Relaxed structures from a DFT study of La on Au's site at the top of the slip by 1/6[11-2] on (111) in Au (Fm-3m)

They can include metastable forms and reference structures, such as a clean host or a free molecule. Learned potentials proposed many of the starting structures, and made any amorphous part.

A guest at one site (Au107La), relaxed in r2SCAN with the slip held:
108
Lattice="8.7494 -5.0515 0 0 10.1029 0 0.802 0.4631 21.5242" pbc="T T T"
Au 5.849 -1.69 1.109
Au 8.752 -1.68 1.123
Au 1.455 0.84 1.128
Au 4.376 0.838 1.118
Au 7.293 0.842 1.123
Au 2.914 3.371 1.118
Au 5.816 3.358 1.102
Au 8.745 3.367 1.125
Au 1.461 5.911 1.109
Au 4.375 5.895 1.123
Au 7.289 5.89 1.125
Au 2.921 8.419 1.123
Au 8.746 -3.368 3.489
Au 4.408 -0.862 3.461
Au 7.31 -0.85 3.504
Au 2.912 1.681 3.48
Au 5.822 1.672 3.491
Au 8.753 1.697 3.505
Au 1.458 4.249 3.461
Au 4.359 4.206 3.491
Au 7.255 4.188 3.459
Au 5.846 6.732 3.505
Au 2.919 6.756 3.504
Au 1.456 9.258 3.489
Au 2.953 -0.021 5.834
Au 1.458 2.568 5.834
Au 8.71 5.029 5.83
Au 7.342 -2.553 5.92
Au 5.867 -0.04 5.855
Au 8.766 0.034 5.875
Au 4.335 2.503 5.876
Au 7.249 2.507 5.855
Au 5.796 5.024 5.855
Au 2.899 5.101 5.855
Au 1.46 7.635 5.92
Au 4.413 7.574 5.875
Au 4.48 0.784 8.246
Au 2.919 3.487 8.246
Au 5.916 -1.72 8.294
Au 8.777 -1.572 8.326
Au 7.295 0.83 8.275
Au 5.755 3.323 8.268
Au 8.625 3.299 8.277
Au 7.17 5.82 8.277
Au 4.367 5.903 8.275
Au 1.468 5.984 8.294
Au 3.027 8.387 8.326
La 1.446 0.835 8.404
Au 3.628 2.095 10.672
Au 6.611 2.171 10.738
Au 5.186 4.64 10.738
Au 8.161 4.712 10.742
Au 6.652 -2.912 10.776
Au 5.185 -0.393 10.756
Au 8.049 -0.304 10.783
Au 2.252 4.686 10.756
Au 3.761 7.123 10.783
Au 0.804 7.216 10.776
Au 2.35 -0.51 10.931
Au 0.733 2.29 10.931
Au 5.188 2.995 13.107
Au 8.098 2.992 13.144
Au 6.64 5.517 13.144
Au 5.156 -2.051 13.158
Au 8.027 -2.028 13.247
Au 0.802 0.463 13.172
Au 3.74 0.49 13.186
Au 6.629 0.49 13.157
Au 2.294 2.994 13.186
Au 0.802 5.491 13.158
Au 3.739 5.495 13.157
Au 2.257 7.965 13.247
Au 8.087 -3.752 15.542
Au 3.714 -1.218 15.546
Au 2.255 1.302 15.535
Au 5.185 1.326 15.533
Au 8.1 1.305 15.534
Au 0.803 3.825 15.546
Au 3.741 3.828 15.533
Au 6.639 3.833 15.516
Au 5.18 6.363 15.534
Au 0.795 8.879 15.542
Au 6.608 -1.2 15.568
Au 2.265 6.323 15.568
Au 6.634 -2.901 17.91
Au 2.257 -0.376 17.906
Au 5.168 -0.371 17.915
Au 8.094 -0.377 17.914
Au 0.802 2.143 17.906
Au 3.715 2.145 17.9
Au 6.637 2.153 17.901
Au 2.263 4.661 17.915
Au 5.183 4.671 17.901
Au 8.093 4.673 17.904
Au 0.804 7.196 17.91
Au 3.721 7.198 17.914
Au 5.179 -2.059 20.278
Au 8.099 -2.068 20.275
Au 0.8 0.462 20.282
Au 3.713 0.465 20.283
Au 6.636 0.465 20.272
Au 2.259 2.983 20.283
Au 5.172 2.986 20.266
Au 8.092 2.989 20.273
Au 0.806 5.515 20.278
Au 3.721 5.514 20.272
Au 6.635 5.514 20.273
Au 2.259 8.047 20.275

A guest at one site (Au107La), relaxed in r2SCAN with the slip held:
108
Lattice="8.7494 -5.0515 0 0 10.1029 0 0.802 0.4631 21.5242" pbc="T T T"
Au 5.836 -1.668 1.118
Au 8.763 -1.693 1.116
Au 1.422 0.821 1.076
Au 4.374 0.843 1.101
Au 7.329 0.82 1.077
Au 2.917 3.366 1.101
Au 5.829 3.366 1.098
Au 8.737 3.357 1.115
Au 1.474 5.888 1.118
Au 4.374 5.937 1.077
Au 7.276 5.888 1.115
Au 2.915 8.435 1.116
Au 2.875 1.66 3.447
Au 5.876 1.657 3.444
Au 4.373 4.26 3.444
Au 8.724 -3.39 3.479
Au 7.323 -0.851 3.486
Au 4.377 -0.808 3.513
Au 8.774 1.661 3.484
Au 1.489 4.194 3.513
Au 7.258 4.191 3.507
Au 2.925 6.768 3.486
Au 5.825 6.768 3.484
Au 1.427 9.25 3.479
Au 7.288 -2.52 5.885
Au 2.881 -0.076 5.892
Au 5.86 -0.079 5.909
Au 8.735 0.009 5.899
Au 1.375 2.533 5.892
Au 7.381 2.533 5.897
Au 2.862 5.114 5.909
Au 5.884 5.126 5.897
Au 8.756 5.055 5.884
Au 1.462 7.572 5.885
Au 4.375 7.561 5.899
La 4.386 2.532 5.98
Au 5.805 -1.728 8.335
Au 8.691 -1.637 8.3
Au 1.496 0.864 8.272
Au 7.221 0.877 8.299
Au 8.83 3.396 8.301
Au 4.37 5.815 8.299
Au 1.406 5.891 8.335
Au 7.356 5.949 8.301
Au 2.928 8.346 8.3
Au 4.342 0.753 8.433
Au 2.823 3.384 8.433
Au 5.978 3.452 8.414
Au 2.267 -0.379 10.738
Au 0.805 2.153 10.738
Au 8.078 4.664 10.747
Au 6.657 -2.922 10.776
Au 5.211 -0.428 10.843
Au 8.104 -0.364 10.757
Au 3.713 2.144 10.811
Au 6.623 2.115 10.811
Au 2.235 4.727 10.843
Au 5.143 4.678 10.811
Au 0.798 7.226 10.776
Au 3.737 7.201 10.757
Au 8.101 -2.062 13.146
Au 0.805 0.465 13.12
Au 2.265 8.047 13.146
Au 5.185 -2.091 13.178
Au 3.716 0.454 13.156
Au 6.639 0.453 13.18
Au 2.251 2.991 13.156
Au 5.174 2.987 13.168
Au 8.094 3.001 13.153
Au 0.782 5.536 13.178
Au 3.712 5.523 13.18
Au 6.646 5.509 13.153
Au 8.102 -3.749 15.515
Au 3.721 -1.224 15.523
Au 6.639 -1.226 15.535
Au 2.258 1.304 15.512
Au 5.171 1.306 15.528
Au 8.087 1.313 15.537
Au 0.8 3.835 15.523
Au 3.716 3.826 15.528
Au 6.633 3.83 15.524
Au 5.181 6.347 15.537
Au 2.258 6.363 15.535
Au 0.804 8.891 15.515
Au 6.639 -2.906 17.892
Au 2.258 -0.378 17.887
Au 5.177 -0.374 17.891
Au 8.098 -0.378 17.896
Au 0.802 2.145 17.887
Au 3.715 2.145 17.895
Au 6.631 2.148 17.902
Au 2.265 4.67 17.891
Au 5.175 4.669 17.902
Au 8.088 4.67 17.885
Au 0.802 7.202 17.892
Au 3.722 7.202 17.896
Au 5.179 -2.043 20.25
Au 0.784 0.453 20.244
Au 0.82 5.507 20.25
Au 8.094 -2.063 20.265
Au 3.712 0.464 20.261
Au 6.64 0.463 20.263
Au 2.258 2.983 20.261
Au 5.174 2.987 20.264
Au 8.095 2.985 20.263
Au 3.721 5.519 20.263
Au 6.633 5.518 20.263
Au 2.26 8.042 20.265

A guest at one site (Au107La), relaxed in r2SCAN with the slip held:
108
Lattice="8.7494 -5.0515 0 0 10.1029 0 0.802 0.4631 21.5242" pbc="T T T"
Au 1.402 0.81 1.033
Au 4.432 0.809 1.034
Au 2.917 3.433 1.034
Au 5.871 -1.697 1.109
Au 8.787 -1.706 1.139
Au 7.321 0.815 1.109
Au 5.795 3.345 1.137
Au 8.712 3.355 1.108
Au 1.466 5.933 1.109
Au 4.366 5.933 1.109
Au 7.261 5.867 1.108
Au 2.917 8.463 1.139
Au 8.663 -3.367 3.519
Au 4.415 -0.914 3.522
Au 7.291 -0.841 3.521
La 2.916 1.684 3.53
Au 5.919 1.685 3.52
Au 8.751 1.682 3.52
Au 7.292 4.21 3.52
Au 1.416 4.281 3.522
Au 4.419 4.283 3.52
Au 2.917 6.734 3.521
Au 5.832 6.737 3.52
Au 1.416 9.186 3.519
Au 7.259 -2.498 5.932
Au 5.793 0.023 5.904
Au 8.707 0.014 5.936
Au 7.322 2.553 5.932
Au 2.917 5.005 5.904
Au 5.872 5.065 5.932
Au 8.792 5.076 5.901
Au 1.466 7.536 5.932
Au 4.366 7.534 5.936
Au 2.918 -0.072 6.013
Au 1.397 2.563 6.013
Au 4.436 2.561 6.013
Au 5.805 -1.678 8.308
Au 1.465 0.846 8.343
Au 4.377 0.845 8.341
Au 7.274 0.854 8.316
Au 2.92 3.368 8.341
Au 8.774 3.373 8.301
Au 1.449 5.866 8.308
Au 4.377 5.873 8.316
Au 7.308 5.912 8.301
Au 8.693 -1.661 8.371
Au 5.895 3.404 8.367
Au 2.908 8.358 8.371
Au 8.088 4.67 10.748
Au 6.646 -2.901 10.758
Au 2.262 -0.38 10.771
Au 5.171 -0.392 10.767
Au 8.084 -0.356 10.792
Au 0.802 2.149 10.771
Au 3.721 2.149 10.769
Au 6.636 2.139 10.781
Au 2.246 4.674 10.767
Au 5.171 4.678 10.781
Au 0.81 7.206 10.758
Au 3.734 7.178 10.792
Au 8.094 -2.061 13.143
Au 0.801 0.462 13.134
Au 3.718 0.466 13.14
Au 2.263 2.987 13.14
Au 5.175 2.988 13.145
Au 8.095 2.994 13.14
Au 6.64 5.513 13.14
Au 2.262 8.04 13.143
Au 5.181 -2.066 13.15
Au 6.627 0.464 13.155
Au 0.801 5.52 13.15
Au 3.715 5.507 13.155
Au 8.094 -3.749 15.508
Au 3.718 -1.213 15.506
Au 6.639 -1.221 15.513
Au 2.259 1.304 15.51
Au 5.173 1.305 15.519
Au 8.094 1.306 15.511
Au 0.809 3.826 15.506
Au 3.717 3.827 15.519
Au 6.629 3.827 15.506
Au 2.262 6.36 15.513
Au 5.178 6.356 15.511
Au 0.8 8.884 15.508
Au 6.636 -2.906 17.885
Au 2.253 -0.378 17.878
Au 5.184 -0.38 17.879
Au 8.116 -0.39 17.864
Au 0.799 2.141 17.878
Au 3.717 2.146 17.879
Au 6.639 2.142 17.88
Au 2.263 4.679 17.879
Au 5.174 4.679 17.88
Au 8.071 4.66 17.862
Au 0.801 7.199 17.885
Au 3.72 7.223 17.864
Au 0.754 0.435 20.208
Au 6.683 0.435 20.21
Au 3.719 0.461 20.234
Au 2.259 2.99 20.234
Au 5.176 2.988 20.233
Au 3.718 5.57 20.21
Au 8.108 -2.076 20.264
Au 5.181 -2.044 20.265
Au 8.079 2.976 20.266
Au 0.82 5.509 20.265
Au 6.617 5.509 20.266
Au 2.256 8.06 20.264

A guest at one site (Au107La), relaxed in r2SCAN with the slip held:
108
Lattice="8.7494 -5.0515 0 0 10.1029 0 0.802 0.4631 21.5242" pbc="T T T"
Au 5.833 -1.684 1.14
Au 8.707 -1.612 1.139
La 1.459 0.842 1.141
Au 4.461 0.843 1.139
Au 7.292 0.84 1.14
Au 8.706 3.293 1.14
Au 2.961 3.442 1.139
Au 5.833 3.368 1.139
Au 1.458 5.893 1.14
Au 4.373 5.895 1.14
Au 7.205 5.893 1.14
Au 2.958 8.347 1.139
Au 4.337 -0.82 3.522
Au 1.459 4.166 3.522
Au 7.329 4.231 3.524
Au 8.691 -3.335 3.63
Au 7.254 -0.829 3.553
Au 8.757 1.646 3.552
Au 2.975 1.717 3.631
Au 5.863 1.709 3.551
Au 4.412 4.223 3.551
Au 2.909 6.697 3.553
Au 5.804 6.761 3.552
Au 1.457 9.194 3.63
Au 5.818 0.013 5.922
Au 8.744 -0.017 5.921
Au 7.309 2.531 5.92
Au 2.92 5.033 5.922
Au 5.846 5.064 5.92
Au 4.357 7.581 5.921
Au 7.242 -2.496 5.977
Au 2.919 -0.002 5.95
Au 1.458 2.529 5.95
Au 4.424 2.554 5.978
Au 8.749 5.051 5.954
Au 1.459 7.52 5.977
Au 5.808 -1.675 8.33
Au 8.743 -1.683 8.314
Au 1.46 0.843 8.312
Au 4.378 0.848 8.315
Au 7.288 0.842 8.311
Au 2.924 3.367 8.315
Au 5.859 3.383 8.329
Au 8.756 3.361 8.314
Au 1.454 5.868 8.33
Au 4.373 5.891 8.311
Au 7.289 5.902 8.314
Au 2.914 8.413 8.314
Au 2.259 -0.374 10.749
Au 0.805 2.143 10.749
Au 8.093 4.672 10.747
Au 6.635 -2.902 10.756
Au 5.172 -0.374 10.762
Au 8.092 -0.38 10.755
Au 3.717 2.146 10.753
Au 6.638 2.147 10.759
Au 2.263 4.666 10.762
Au 5.178 4.675 10.759
Au 0.804 7.197 10.756
Au 3.717 7.198 10.755
Au 5.18 -2.063 13.129
Au 8.1 -2.067 13.123
Au 0.801 0.462 13.128
Au 3.716 0.464 13.136
Au 6.636 0.462 13.13
Au 2.26 2.986 13.136
Au 5.17 2.985 13.126
Au 8.092 2.99 13.129
Au 0.804 5.517 13.129
Au 3.718 5.516 13.13
Au 6.635 5.513 13.129
Au 2.26 8.049 13.123
Au 8.091 -3.752 15.497
Au 3.725 -1.222 15.496
Au 6.657 -1.233 15.482
Au 2.259 1.304 15.496
Au 5.181 1.3 15.499
Au 8.093 1.305 15.503
Au 0.804 3.837 15.496
Au 3.716 3.837 15.499
Au 6.613 3.818 15.481
Au 2.261 6.381 15.482
Au 5.177 6.356 15.503
Au 0.796 8.883 15.497
Au 5.225 -0.408 17.826
Au 8.045 4.645 17.826
Au 2.259 4.728 17.826
Au 6.649 -2.917 17.882
Au 2.261 -0.381 17.851
Au 8.111 -0.384 17.883
Au 0.8 2.149 17.851
Au 3.718 2.147 17.85
Au 6.622 2.135 17.884
Au 5.16 4.667 17.884
Au 0.798 7.217 17.882
Au 3.723 7.216 17.883
Au 3.776 0.43 20.174
Au 2.26 3.056 20.174
Au 9.494 5.482 20.173
Au 5.214 -2.076 20.251
Au 8.131 -2.085 20.281
Au 6.664 0.438 20.251
Au 5.139 2.967 20.28
Au 8.057 2.976 20.252
Au 6.606 5.49 20.252
Au 0.809 5.553 20.251
Au 3.711 5.552 20.251
Au 2.26 8.084 20.281

A guest at one site (Au107La), relaxed in r2SCAN with the slip held:
108
Lattice="8.7494 -5.0515 0 0 10.1029 0 0.802 0.4631 21.5242" pbc="T T T"
Au 8.75 -1.727 1.141
Au 5.871 3.389 1.142
Au 2.879 8.441 1.141
Au 5.796 -1.671 1.171
Au 7.299 0.804 1.171
Au 1.516 0.875 1.249
Au 4.404 0.867 1.169
Au 8.749 3.301 1.249
Au 2.952 3.38 1.169
Au 1.451 5.855 1.171
Au 4.346 5.919 1.171
Au 7.233 5.927 1.249
Au 7.287 -0.86 3.538
Au 4.361 -0.83 3.54
Au 5.85 1.689 3.537
Au 1.462 4.192 3.54
Au 4.388 4.222 3.537
Au 2.899 6.741 3.538
Au 8.749 -3.365 3.57
Au 8.75 1.628 3.596
Au 2.964 1.711 3.595
Au 7.29 4.209 3.572
Au 5.785 6.764 3.596
Au 1.46 9.259 3.57
Au 7.285 -2.525 5.926
Au 2.919 0.006 5.924
Au 5.834 0 5.919
Au 8.749 -0.025 5.94
Au 1.465 2.525 5.924
Au 4.396 2.538 5.939
Au 7.292 2.519 5.923
Au 2.917 5.052 5.919
Au 5.828 5.056 5.923
Au 8.751 5.052 5.925
Au 1.456 7.572 5.926
Au 4.353 7.589 5.94
Au 5.831 -1.684 8.3
Au 8.749 -1.692 8.307
Au 1.46 0.843 8.299
Au 4.375 0.843 8.299
Au 7.293 0.841 8.304
Au 2.918 3.368 8.299
Au 5.839 3.371 8.303
Au 8.748 3.371 8.293
Au 1.457 5.892 8.3
Au 4.375 5.895 8.304
Au 7.293 5.891 8.293
Au 2.909 8.423 8.307
Au 6.642 -2.908 10.733
Au 2.258 -0.376 10.747
Au 5.176 -0.381 10.736
Au 8.095 -0.377 10.74
Au 0.803 2.144 10.747
Au 3.713 2.144 10.737
Au 6.634 2.147 10.741
Au 2.258 4.673 10.736
Au 5.176 4.672 10.741
Au 8.092 4.672 10.741
Au 0.802 7.207 10.733
Au 3.721 7.199 10.74
Au 5.198 -2.075 13.1
Au 8.095 -2.057 13.114
Au 0.801 0.462 13.115
Au 3.723 0.459 13.117
Au 6.634 0.462 13.121
Au 2.259 2.995 13.117
Au 5.155 2.976 13.101
Au 8.087 2.989 13.116
Au 0.802 5.539 13.1
Au 3.717 5.514 13.121
Au 6.632 5.509 13.116
Au 2.266 8.039 13.114
Au 3.766 -1.249 15.444
Au 6.587 3.803 15.445
Au 0.801 3.886 15.444
Au 8.092 -3.745 15.47
Au 6.652 -1.226 15.501
Au 2.261 1.305 15.468
Au 5.164 1.293 15.503
Au 8.089 1.323 15.5
Au 3.701 3.826 15.503
Au 5.19 6.344 15.5
Au 2.264 6.374 15.501
Au 0.803 8.88 15.47
Au 2.318 -0.412 17.791
Au 0.802 2.214 17.791
Au 8.036 4.639 17.791
Au 6.672 -2.927 17.899
Au 5.205 -0.405 17.869
Au 8.101 -0.34 17.869
Au 3.681 2.125 17.898
Au 6.599 2.134 17.87
Au 5.148 4.648 17.87
Au 2.252 4.71 17.869
Au 0.801 7.242 17.899
Au 3.755 7.186 17.869
Au 5.177 -2.063 20.282
Au 8.051 -1.99 20.282
La 0.802 0.463 20.282
Au 3.805 0.464 20.281
Au 6.636 0.461 20.282
Au 8.049 2.914 20.283
Au 5.177 2.989 20.282
Au 2.304 3.063 20.281
Au 0.802 5.515 20.282
Au 3.717 5.516 20.282
Au 6.548 5.514 20.283
Au 2.302 7.968 20.282
